Relaxed structures: Fm-3m TaC(100) on Pbcn W2C(111)

10 cells of TaC(100) on 2 of W2C(111), with [01-3] along [10-1]; the film is strained by +1.9% and −3.0% in the plane and +0.3% along its normal. The learned potential PET-MAD placed the film on the substrate, for up to three pairs of terminations. DFT then relaxed up to 6 Å on each side of the interface, with the rest of the substrate held and the rest of the film rigid, and the same atoms of each slab alone.

The interface (92 C, 60 Ta and 64 W atoms), relaxed in r2SCAN+rVV10:
216
Lattice="7.0081 0 0 0.6912 13.9885 0 0 0 38.4" pbc="T T F"
C 1.949 1.044 7.149
C 5.799 8.038 7.149
W 1.748 3.14 7.22
W 5.598 10.134 7.22
C 0.426 4.691 7.296
C 4.276 11.685 7.296
W 4.013 1.179 7.421
W 0.855 8.173 7.421
W 6.96 0.94 7.804
W 3.801 7.934 7.804
C 5.487 2.454 7.97
C 3.947 5.856 7.955
W 6.036 6.046 7.95
C 2.328 9.448 7.97
C 0.789 12.85 7.955
W 2.877 13.04 7.95
W 1.878 5.849 8.311
W 5.728 12.843 8.311
W 4.026 3.86 8.543
W 0.867 10.854 8.543
W 6.877 3.543 9.056
W 3.718 10.537 9.056
W 2.16 1.665 9.366
W 6.01 8.659 9.366
W 5.043 1.383 9.923
W 1.884 8.377 9.923
W 4.084 6.45 10.15
W 0.925 13.444 10.15
C 3.601 2.844 10.357
C 2.002 6.293 10.354
C 7.45 9.838 10.357
C 5.851 13.287 10.354
W 6.914 6.162 10.558
W 3.756 13.156 10.558
W 2.175 4.263 10.922
W 6.024 11.257 10.922
C 7.094 4.136 11.115
C 3.936 11.13 11.115
C 1.661 0.636 11.151
C 5.511 7.63 11.151
W 5.009 4.026 11.356
W 1.851 11.02 11.356
W 0.198 2.099 11.604
W 4.048 9.093 11.604
W 3.115 1.777 12.142
W 6.965 8.771 12.142
W 2.117 6.916 12.379
W 5.967 13.91 12.379
W 5.027 6.604 12.918
W 1.878 13.579 12.926
W 7.231 4.704 13.138
W 4.08 11.684 13.139
C 6.723 1.029 13.364
C 5.15 4.548 13.382
C 3.583 8.028 13.427
C 2.009 11.528 13.403
W 3.052 4.437 13.598
W 6.923 11.389 13.609
W 5.321 2.515 13.899
W 2.195 9.505 13.948
C 5.508 12.903 14.137
C 3.241 2.406 14.157
C 1.642 5.908 14.168
C 7.099 9.379 14.205
W 1.142 2.21 14.313
W 4.992 9.234 14.455
W 7.177 7.313 14.641
W 3.337 0.337 14.65
W 3.134 6.979 15.239
W 7.003 13.953 15.156
W 5.238 5.188 15.392
W 2.146 12.172 15.426
W 1.193 4.88 15.943
W 5.028 11.837 15.858
C 1.243 2.8 16.22
W 3.386 2.982 16.161
W 7.346 9.877 16.24
C 6.671 6.303 16.417
C 5.203 9.77 16.459
C 3.727 13.382 16.474
W 6.159 2.625 16.578
W 3.079 9.62 16.701
W 1.453 0.756 16.823
W 5.191 7.734 16.916
C 6.245 0.72 17.199
C 4.772 4.111 17.186
C 1.706 11.124 17.283
W 1.076 7.446 17.43
C 3.15 7.618 17.457
W 7.333 12.741 17.7
W 4.172 0.796 17.786
W 3.297 5.404 17.862
W 6.359 5.028 18.079
W 3.276 12.2 18.101
W 1.52 3.136 18.214
W 5.66 10.795 18.246
C 7.327 6.771 19.343
C 4.197 1.178 19.897
C 7.573 13.73 19.94
Ta 1.949 0.481 19.998
C 3.128 5.453 20.018
Ta 6.339 1.917 20.104
Ta 3.686 3.324 20.123
C 5.801 4.066 20.061
C 4.51 8.194 20.105
C 1.749 9.55 20.106
Ta 5.475 13.068 20.115
C 1.489 2.655 20.172
Ta 2.438 7.521 20.181
Ta 6.684 8.798 20.155
C 5.982 10.891 20.238
Ta 1.142 11.583 20.195
C 3.264 12.361 20.154
Ta 0.974 4.831 20.265
Ta 5.16 6.191 20.253
Ta 3.8 10.177 20.282
Ta 4.171 1.172 22.215
C 2.041 0.496 22.267
C 6.327 1.902 22.253
Ta 1.479 2.584 22.289
C 3.622 3.299 22.287
Ta 5.784 4.017 22.31
Ta 3.02 5.411 22.317
C 2.412 7.486 22.346
C 6.659 8.879 22.338
Ta 6.064 10.962 22.344
C 1.176 11.67 22.336
Ta 3.316 12.407 22.298
C 5.459 13.071 22.306
Ta 7.588 13.784 22.301
C 0.892 4.687 22.39
C 5.149 6.084 22.378
Ta 7.28 6.799 22.417
Ta 4.562 8.187 22.402
Ta 1.751 9.538 22.397
C 3.905 10.285 22.387
C 4.185 1.192 24.517
Ta 6.321 1.881 24.505
Ta 3.61 3.284 24.532
Ta 0.856 4.671 24.549
Ta 1.197 11.698 24.547
Ta 5.473 13.096 24.544
C 7.61 13.785 24.541
Ta 2.042 0.494 24.555
C 1.46 2.584 24.563
C 5.734 3.985 24.557
C 3.002 5.383 24.56
Ta 5.138 6.084 24.55
C 7.274 6.786 24.573
Ta 2.409 7.483 24.559
C 4.535 8.188 24.596
Ta 6.676 8.893 24.563
C 1.797 9.591 24.592
Ta 3.92 10.288 24.557
C 6.063 10.992 24.587
C 3.331 12.389 24.561
C 2.051 0.492 26.788
Ta 4.188 1.191 26.788
C 6.325 1.891 26.788
Ta 1.454 2.59 26.788
C 3.591 3.29 26.788
Ta 5.728 3.989 26.788
C 0.857 4.688 26.788
Ta 2.994 5.388 26.788
C 5.131 6.087 26.788
Ta 7.268 6.787 26.788
C 2.397 7.486 26.788
Ta 4.534 8.185 26.788
C 6.671 8.885 26.788
Ta 1.8 9.584 26.788
C 3.937 10.284 26.788
Ta 6.074 10.983 26.788
C 1.203 11.683 26.788
Ta 3.34 12.382 26.788
C 5.477 13.082 26.788
Ta 7.614 13.781 26.788
Ta 2.053 0.492 28.963
C 4.19 1.19 29.039
Ta 6.327 1.891 28.963
C 1.456 2.589 29.039
Ta 3.593 3.289 28.963
C 5.73 3.988 29.039
Ta 0.859 4.688 28.963
C 2.995 5.387 29.039
Ta 5.133 6.087 28.963
C 7.269 6.785 29.039
Ta 2.398 7.486 28.963
C 4.535 8.184 29.039
Ta 6.672 8.885 28.963
C 1.801 9.583 29.039
Ta 3.938 10.284 28.963
C 6.075 10.982 29.039
Ta 1.204 11.682 28.963
C 3.341 12.381 29.039
Ta 5.478 13.081 28.963
C 7.615 13.78 29.039
Ta 4.193 1.192 31.101
Ta 1.458 2.591 31.101
Ta 5.732 3.99 31.101
Ta 2.998 5.389 31.101
Ta 7.272 6.788 31.101
Ta 4.538 8.187 31.101
Ta 1.804 9.585 31.101
Ta 6.078 10.984 31.101
Ta 3.344 12.383 31.101
Ta 7.618 13.782 31.101
C 2.055 0.491 31.329
C 6.329 1.89 31.329
C 3.595 3.289 31.329
C 0.861 4.688 31.329
C 5.135 6.087 31.329
C 2.401 7.486 31.329
C 6.675 8.884 31.329
C 3.941 10.283 31.329
C 1.207 11.682 31.329
C 5.481 13.081 31.329

The strained slab of Fm-3m TaC(100) alone (60 C and 60 Ta atoms), relaxed in r2SCAN+rVV10:
120
Lattice="7.0081 0 0 0.6912 13.9885 0 0 0 25.6" pbc="T T F"
C 4.205 1.17 7.166
C 1.471 2.569 7.166
C 5.745 3.968 7.166
C 3.01 5.367 7.166
C 7.284 6.765 7.166
C 4.55 8.164 7.166
C 1.816 9.563 7.166
C 6.09 10.962 7.166
C 3.356 12.361 7.166
C 7.63 13.76 7.166
Ta 2.068 0.471 7.357
Ta 6.342 1.87 7.357
Ta 3.608 3.268 7.357
Ta 0.874 4.667 7.357
Ta 5.148 6.066 7.357
Ta 2.413 7.465 7.357
Ta 6.687 8.864 7.357
Ta 3.953 10.263 7.357
Ta 1.219 11.661 7.357
Ta 5.493 13.06 7.357
C 2.067 0.471 9.428
C 6.342 1.87 9.428
C 3.607 3.268 9.428
C 0.873 4.667 9.428
C 5.147 6.066 9.428
C 2.413 7.465 9.428
C 6.687 8.864 9.428
C 3.953 10.262 9.428
C 1.219 11.661 9.428
C 5.493 13.06 9.428
Ta 4.205 1.17 9.496
Ta 1.47 2.569 9.496
Ta 5.744 3.968 9.496
Ta 3.01 5.367 9.496
Ta 7.284 6.766 9.496
Ta 4.55 8.164 9.496
Ta 1.816 9.563 9.496
Ta 6.09 10.962 9.496
Ta 3.356 12.361 9.496
Ta 7.63 13.76 9.496
Ta 2.073 0.476 11.65
Ta 6.347 1.875 11.65
Ta 3.613 3.273 11.65
Ta 0.878 4.672 11.65
Ta 5.152 6.071 11.65
Ta 2.418 7.47 11.65
Ta 6.692 8.869 11.65
Ta 3.958 10.268 11.65
Ta 1.224 11.666 11.65
Ta 5.498 13.065 11.65
C 4.21 1.175 11.707
C 1.475 2.574 11.707
C 5.75 3.973 11.707
C 3.015 5.372 11.707
C 7.289 6.77 11.707
C 4.555 8.169 11.707
C 1.821 9.568 11.707
C 6.095 10.967 11.707
C 3.361 12.366 11.707
C 7.635 13.765 11.707
C 2.068 0.471 13.912
Ta 4.205 1.171 13.912
C 6.342 1.87 13.912
Ta 1.471 2.569 13.912
C 3.608 3.269 13.912
Ta 5.745 3.968 13.912
C 0.874 4.668 13.912
Ta 3.011 5.367 13.912
C 5.148 6.066 13.912
Ta 7.285 6.766 13.912
C 2.414 7.465 13.912
Ta 4.551 8.165 13.912
C 6.688 8.864 13.912
Ta 1.817 9.564 13.912
C 3.954 10.263 13.912
Ta 6.091 10.963 13.912
C 1.22 11.662 13.912
Ta 3.357 12.361 13.912
C 5.494 13.061 13.912
Ta 7.631 13.76 13.912
Ta 2.07 0.471 16.087
Ta 6.344 1.87 16.087
Ta 3.609 3.269 16.087
Ta 0.875 4.668 16.087
Ta 5.149 6.066 16.087
Ta 2.415 7.465 16.087
Ta 6.689 8.864 16.087
Ta 3.955 10.263 16.087
Ta 1.221 11.662 16.087
Ta 5.495 13.06 16.087
C 4.207 1.169 16.164
C 1.472 2.568 16.164
C 5.746 3.967 16.164
C 3.012 5.366 16.164
C 7.286 6.765 16.164
C 4.552 8.164 16.164
C 1.818 9.562 16.164
C 6.092 10.961 16.164
C 3.358 12.36 16.164
C 7.632 13.759 16.164
Ta 4.209 1.172 18.226
Ta 1.475 2.571 18.226
Ta 5.749 3.969 18.226
Ta 3.015 5.368 18.226
Ta 7.289 6.767 18.226
Ta 4.555 8.166 18.226
Ta 1.821 9.565 18.226
Ta 6.095 10.963 18.226
Ta 3.361 12.362 18.226
Ta 7.635 13.761 18.226
C 2.072 0.471 18.454
C 6.346 1.87 18.454
C 3.612 3.268 18.454
C 0.878 4.667 18.454
C 5.152 6.066 18.454
C 2.418 7.465 18.454
C 6.692 8.864 18.454
C 3.957 10.263 18.454
C 1.223 11.661 18.454
C 5.497 13.06 18.454

The interface (92 C, 60 Ta and 64 W atoms), relaxed in r2SCAN+rVV10:
216
Lattice="7.0081 0 0 0.6912 13.9885 0 0 0 38.4" pbc="T T F"
W 2.164 1.686 7.043
W 6.013 8.68 7.043
W 4.957 1.338 7.553
C 3.628 2.968 7.59
C 2.015 6.231 7.573
W 1.798 8.332 7.553
C 7.478 9.962 7.59
C 5.865 13.226 7.573
W 4.041 6.448 7.774
W 0.882 13.442 7.774
W 7.004 6.199 8.149
W 3.845 13.193 8.149
W 2.134 4.277 8.344
W 5.984 11.271 8.344
C 7.048 4.157 8.377
C 3.889 11.151 8.377
C 1.646 0.659 8.648
C 5.495 7.653 8.648
W 4.998 4.066 8.717
W 1.84 11.061 8.717
W 0.145 2.177 8.936
W 3.995 9.171 8.936
W 3.134 1.812 9.598
W 6.984 8.806 9.598
W 2.156 6.933 9.793
W 6.006 13.927 9.793
W 5.036 6.616 10.371
W 1.878 13.61 10.371
W 0.239 4.709 10.58
W 4.089 11.703 10.58
C 6.756 1.104 10.782
C 5.158 4.551 10.776
C 3.598 8.099 10.782
C 2 11.545 10.776
W 3.066 4.438 10.987
W 6.916 11.433 10.987
W 5.336 2.534 11.348
W 2.177 9.528 11.348
C 3.243 2.419 11.601
C 1.658 5.897 11.58
C 7.092 9.413 11.601
C 5.508 12.892 11.58
W 1.146 2.286 11.792
W 4.996 9.28 11.792
W 3.36 0.355 12.052
W 7.21 7.349 12.052
W 6.273 0.038 12.583
W 3.115 7.032 12.583
W 5.276 5.177 12.82
W 2.117 12.171 12.82
W 1.183 4.862 13.343
W 5.028 11.882 13.351
W 3.405 2.951 13.609
W 7.253 9.955 13.59
C 1.293 2.8 13.814
C 6.747 6.289 13.822
C 5.147 9.815 13.799
C 3.582 13.307 13.845
W 3.052 9.676 14.028
W 6.213 2.643 14.052
W 5.344 7.782 14.304
W 1.498 0.79 14.383
C 4.843 4.121 14.642
C 3.264 7.647 14.595
C 1.663 11.148 14.628
C 6.412 0.653 14.681
W 1.164 7.51 14.774
W 4.293 0.499 14.901
W 3.368 5.575 15.007
W 7.195 12.575 15.055
W 6.297 5.284 15.65
W 3.129 12.265 15.655
W 1.404 3.469 15.809
W 5.245 10.456 15.793
W 1.263 10.104 16.421
W 4.455 3.104 16.459
W 3.378 8.175 16.587
W 6.557 1.147 16.71
C 2.953 4.622 16.741
C 6.66 11.59 16.775
W 6.297 7.926 16.861
C 1.348 8.07 16.873
C 4.502 1.055 17.008
W 2.417 0.901 17.051
W 1.482 6.057 17.305
W 5.2 13.002 17.52
C 4.78 9.234 17.593
C 0.947 2.329 17.709
C 6.395 6.053 17.707
C 3.111 12.907 17.797
W 4.298 5.826 17.941
W 1.07 12.647 17.858
W 6.678 3.981 18.081
W 3.424 10.728 18.056
W 2.546 3.447 18.347
W 6.391 10.247 18.349
Ta 6.584 6.938 19.785
C 7.486 11.837 19.815
C 5.576 2.055 20.14
C 4.41 6.254 20.051
C 1.686 7.685 20.122
C 3.25 10.492 20.141
C 4.794 13.318 20.076
Ta 6.2 0.013 20.248
C 7.07 4.813 20.177
Ta 2.245 5.637 20.24
Ta 3.835 8.358 20.176
C 5.989 9.095 20.198
C 1.326 0.673 20.254
Ta 3.474 1.341 20.305
C 2.803 3.46 20.335
Ta 4.933 4.106 20.312
Ta 1.183 9.704 20.31
Ta 2.672 12.643 20.263
Ta 0.682 2.657 20.368
Ta 5.294 11.295 20.411
C 3.832 8.371 22.346
C 3.457 1.38 22.443
Ta 2.848 3.477 22.449
C 4.991 4.173 22.447
Ta 7.12 4.907 22.385
C 2.258 5.571 22.417
Ta 4.422 6.286 22.359
C 6.545 6.968 22.355
Ta 1.661 7.649 22.443
Ta 5.988 9.038 22.371
C 1.096 9.771 22.426
Ta 3.229 10.47 22.401
Ta 7.503 11.877 22.419
C 2.63 12.56 22.443
C 6.896 13.958 22.425
Ta 1.323 0.64 22.482
Ta 5.598 2.063 22.473
C 0.716 2.773 22.482
C 5.363 11.155 22.501
Ta 4.766 13.277 22.489
Ta 5.011 4.193 24.64
Ta 2.272 5.582 24.637
C 4.415 6.277 24.638
Ta 3.813 8.357 24.619
Ta 1.076 9.753 24.616
Ta 5.364 11.152 24.634
C 7.493 11.862 24.647
Ta 2.623 12.552 24.648
C 1.332 0.675 24.689
Ta 3.469 1.376 24.652
C 5.599 2.074 24.682
Ta 0.725 2.782 24.652
C 2.867 3.478 24.688
C 7.142 4.878 24.651
Ta 6.556 6.975 24.679
C 1.68 7.669 24.664
C 5.954 9.059 24.657
C 3.218 10.456 24.655
C 4.757 13.263 24.679
Ta 6.893 13.961 24.659
Ta 1.331 0.675 26.889
C 3.468 1.374 26.889
Ta 5.605 2.074 26.889
C 0.734 2.773 26.889
Ta 2.871 3.473 26.889
C 5.008 4.172 26.889
Ta 7.145 4.871 26.889
C 2.274 5.571 26.889
Ta 4.411 6.27 26.889
C 6.548 6.97 26.889
Ta 1.677 7.669 26.889
C 3.814 8.368 26.889
Ta 5.951 9.068 26.889
C 1.08 9.767 26.889
Ta 3.217 10.467 26.889
C 5.354 11.166 26.889
Ta 7.491 11.866 26.889
C 2.619 12.565 26.889
Ta 4.757 13.264 26.889
C 6.894 13.964 26.889
C 1.332 0.674 29.14
Ta 3.47 1.374 29.064
C 5.606 2.073 29.14
Ta 0.735 2.773 29.064
C 2.872 3.471 29.14
Ta 5.009 4.172 29.064
C 7.146 4.87 29.14
Ta 2.275 5.571 29.064
C 4.412 6.269 29.14
Ta 6.549 6.969 29.064
C 1.678 7.668 29.14
Ta 3.815 8.368 29.064
C 5.952 9.067 29.14
Ta 1.081 9.767 29.064
C 3.218 10.466 29.14
Ta 5.355 11.166 29.064
C 7.492 11.864 29.14
Ta 2.621 12.565 29.064
C 4.758 13.263 29.14
Ta 6.895 13.964 29.064
Ta 1.335 0.676 31.202
Ta 5.609 2.075 31.202
Ta 2.875 3.474 31.202
Ta 7.149 4.872 31.202
Ta 4.415 6.271 31.202
Ta 1.681 7.67 31.202
Ta 5.955 9.069 31.202
Ta 3.221 10.468 31.202
Ta 7.495 11.867 31.202
Ta 4.761 13.265 31.202
C 3.472 1.374 31.43
C 0.738 2.773 31.43
C 5.012 4.171 31.43
C 2.278 5.57 31.43
C 6.552 6.969 31.43
C 3.818 8.368 31.43
C 1.083 9.767 31.43
C 5.357 11.166 31.43
C 2.623 12.565 31.43
C 6.897 13.963 31.43

The interface (92 C, 60 Ta and 64 W atoms), relaxed in r2SCAN+rVV10:
216
Lattice="7.0081 0 0 0.6912 13.9885 0 0 0 38.4" pbc="T T F"
W 6.902 3.112 7.034
W 3.744 10.106 7.034
W 2.059 1.799 7.319
W 5.909 8.794 7.319
W 5.034 1.453 7.825
W 1.875 8.447 7.825
C 1.994 6.335 7.902
C 5.844 13.329 7.902
C 3.585 2.937 7.963
C 7.435 9.931 7.963
W 4.034 6.47 8.115
W 0.875 13.464 8.115
W 6.995 6.253 8.452
W 3.836 13.247 8.452
W 2.186 4.358 8.632
W 6.035 11.352 8.632
C 7.049 4.203 8.779
C 3.89 11.197 8.779
C 1.667 0.682 8.942
C 5.517 7.676 8.942
W 4.931 4.109 9.045
W 1.772 11.103 9.045
W 0.198 2.153 9.415
W 4.048 9.147 9.415
W 3.128 1.814 9.936
W 6.977 8.808 9.936
W 2.136 6.945 10.133
W 5.986 13.939 10.133
W 5.05 6.62 10.697
W 1.891 13.614 10.697
W 0.244 4.713 10.875
W 4.094 11.707 10.875
C 5.164 4.555 11.118
C 2.005 11.55 11.118
C 6.742 1.069 11.176
C 3.584 8.063 11.176
W 3.068 4.44 11.33
W 6.918 11.434 11.33
W 5.335 2.544 11.69
W 2.176 9.538 11.69
C 3.246 2.414 11.937
C 1.651 5.894 11.909
C 7.096 9.408 11.937
C 5.501 12.888 11.909
W 1.158 2.277 12.152
W 5.008 9.271 12.152
W 3.351 0.344 12.396
W 7.2 7.338 12.396
W 6.273 0.038 12.928
W 3.115 7.032 12.928
W 5.287 5.138 13.168
W 2.117 12.176 13.167
W 1.181 4.834 13.66
W 5.022 11.871 13.691
W 7.237 9.946 13.93
W 3.404 2.921 13.957
C 6.752 6.283 14.134
C 1.314 2.788 14.209
C 5.152 9.802 14.172
C 3.576 13.316 14.178
W 6.231 2.64 14.403
W 3.06 9.692 14.382
W 5.342 7.763 14.683
W 1.47 0.776 14.767
C 3.247 7.633 14.901
C 1.645 11.144 14.942
C 6.38 0.636 15.031
C 4.84 4.098 14.972
W 1.171 7.5 15.103
W 4.264 0.512 15.26
W 3.366 5.537 15.368
W 7.168 12.544 15.431
W 6.3 5.3 15.922
W 3.115 12.271 15.957
W 1.544 3.447 16.222
W 5.333 10.379 16.188
W 1.231 10.084 16.712
W 4.432 3.137 16.773
W 3.399 8.099 16.878
W 6.505 1.108 17.048
C 1.333 8.078 17.205
C 6.68 11.478 17.241
C 3.01 4.531 17.283
W 6.271 7.916 17.293
C 4.407 1.101 17.41
W 2.31 0.828 17.454
W 1.552 6.048 17.544
C 6.535 5.957 17.944
C 4.852 9.23 17.933
W 5.277 13.017 17.881
C 1.044 2.349 17.963
C 3.204 12.784 18.021
W 4.434 5.809 18.12
W 6.716 3.851 18.219
W 3.462 10.649 18.198
W 1.126 12.517 18.164
Ta 4.252 8.333 19.924
C 5.957 2.064 20.096
Ta 6.87 6.874 20.144
C 6.365 9.014 20.135
C 5.186 13.232 20.136
C 1.741 0.623 20.188
C 3.179 3.39 20.246
C 0.421 4.705 20.193
C 4.685 6.192 20.19
C 1.993 7.601 20.174
Ta 1.423 9.626 20.245
C 3.582 10.43 20.234
C 0.887 11.864 20.164
Ta 6.537 0.024 20.313
Ta 3.853 1.343 20.323
Ta 1.179 2.645 20.286
Ta 2.546 5.481 20.329
Ta 5.798 11.1 20.289
Ta 3.076 12.6 20.3
Ta 5.2 4.043 20.413
C 3.834 1.309 22.438
Ta 0.459 4.81 22.414
Ta 4.726 6.238 22.399
C 6.881 6.888 22.38
Ta 2.034 7.606 22.441
C 4.171 8.305 22.356
Ta 6.302 8.955 22.435
C 1.452 9.708 22.389
Ta 3.597 10.382 22.372
C 5.736 11.106 22.401
Ta 0.881 11.819 22.399
Ta 5.142 13.215 22.442
Ta 1.69 0.602 22.477
Ta 5.993 2.029 22.483
C 1.081 2.71 22.475
Ta 3.183 3.39 22.52
C 5.338 4.122 22.507
C 2.595 5.502 22.453
C 3.013 12.5 22.469
C 7.27 13.904 22.463
Ta 6.909 6.918 24.647
Ta 1.439 9.695 24.623
Ta 5.728 11.089 24.623
C 1.693 0.61 24.692
Ta 3.832 1.31 24.658
C 5.962 2.009 24.694
Ta 1.085 2.711 24.671
C 3.225 3.413 24.712
Ta 5.362 4.121 24.656
C 0.489 4.812 24.677
Ta 2.628 5.518 24.651
C 4.768 6.216 24.669
C 2.038 7.611 24.67
Ta 4.174 8.31 24.676
C 6.312 9.005 24.666
C 3.582 10.398 24.665
C 0.848 11.799 24.66
Ta 2.983 12.485 24.65
C 5.121 13.194 24.666
Ta 7.255 13.897 24.657
Ta 1.691 0.612 26.899
C 3.828 1.311 26.899
Ta 5.965 2.011 26.899
C 1.094 2.71 26.899
Ta 3.231 3.41 26.899
C 5.368 4.109 26.899
Ta 0.497 4.808 26.899
C 2.634 5.508 26.899
Ta 4.771 6.207 26.899
C 6.908 6.907 26.899
Ta 2.037 7.606 26.899
C 4.174 8.306 26.899
Ta 6.311 9.005 26.899
C 1.44 9.704 26.899
Ta 3.577 10.404 26.899
C 5.714 11.103 26.899
Ta 0.843 11.803 26.899
C 2.98 12.502 26.899
Ta 5.117 13.201 26.899
C 7.254 13.901 26.899
Ta 3.83 1.311 29.074
Ta 1.096 2.71 29.074
Ta 5.37 4.109 29.074
Ta 2.635 5.508 29.074
Ta 6.909 6.906 29.074
Ta 4.175 8.305 29.074
Ta 1.441 9.704 29.074
Ta 5.715 11.103 29.074
Ta 2.981 12.502 29.074
Ta 7.255 13.901 29.074
C 1.692 0.611 29.15
C 5.966 2.01 29.15
C 3.232 3.408 29.15
C 0.498 4.807 29.15
C 4.772 6.206 29.15
C 2.038 7.605 29.15
C 6.312 9.004 29.15
C 3.578 10.403 29.15
C 0.844 11.802 29.15
C 5.118 13.2 29.15
Ta 1.695 0.613 31.212
Ta 5.969 2.012 31.212
Ta 3.235 3.411 31.212
Ta 0.501 4.809 31.212
Ta 4.775 6.208 31.212
Ta 2.041 7.607 31.212
Ta 6.315 9.006 31.212
Ta 3.581 10.405 31.212
Ta 0.847 11.804 31.212
Ta 5.121 13.203 31.212
C 3.832 1.311 31.44
C 1.098 2.71 31.44
C 5.372 4.108 31.44
C 2.638 5.507 31.44
C 6.912 6.906 31.44
C 4.178 8.305 31.44
C 1.444 9.704 31.44
C 5.718 11.103 31.44
C 2.983 12.502 31.44
C 7.257 13.9 31.44
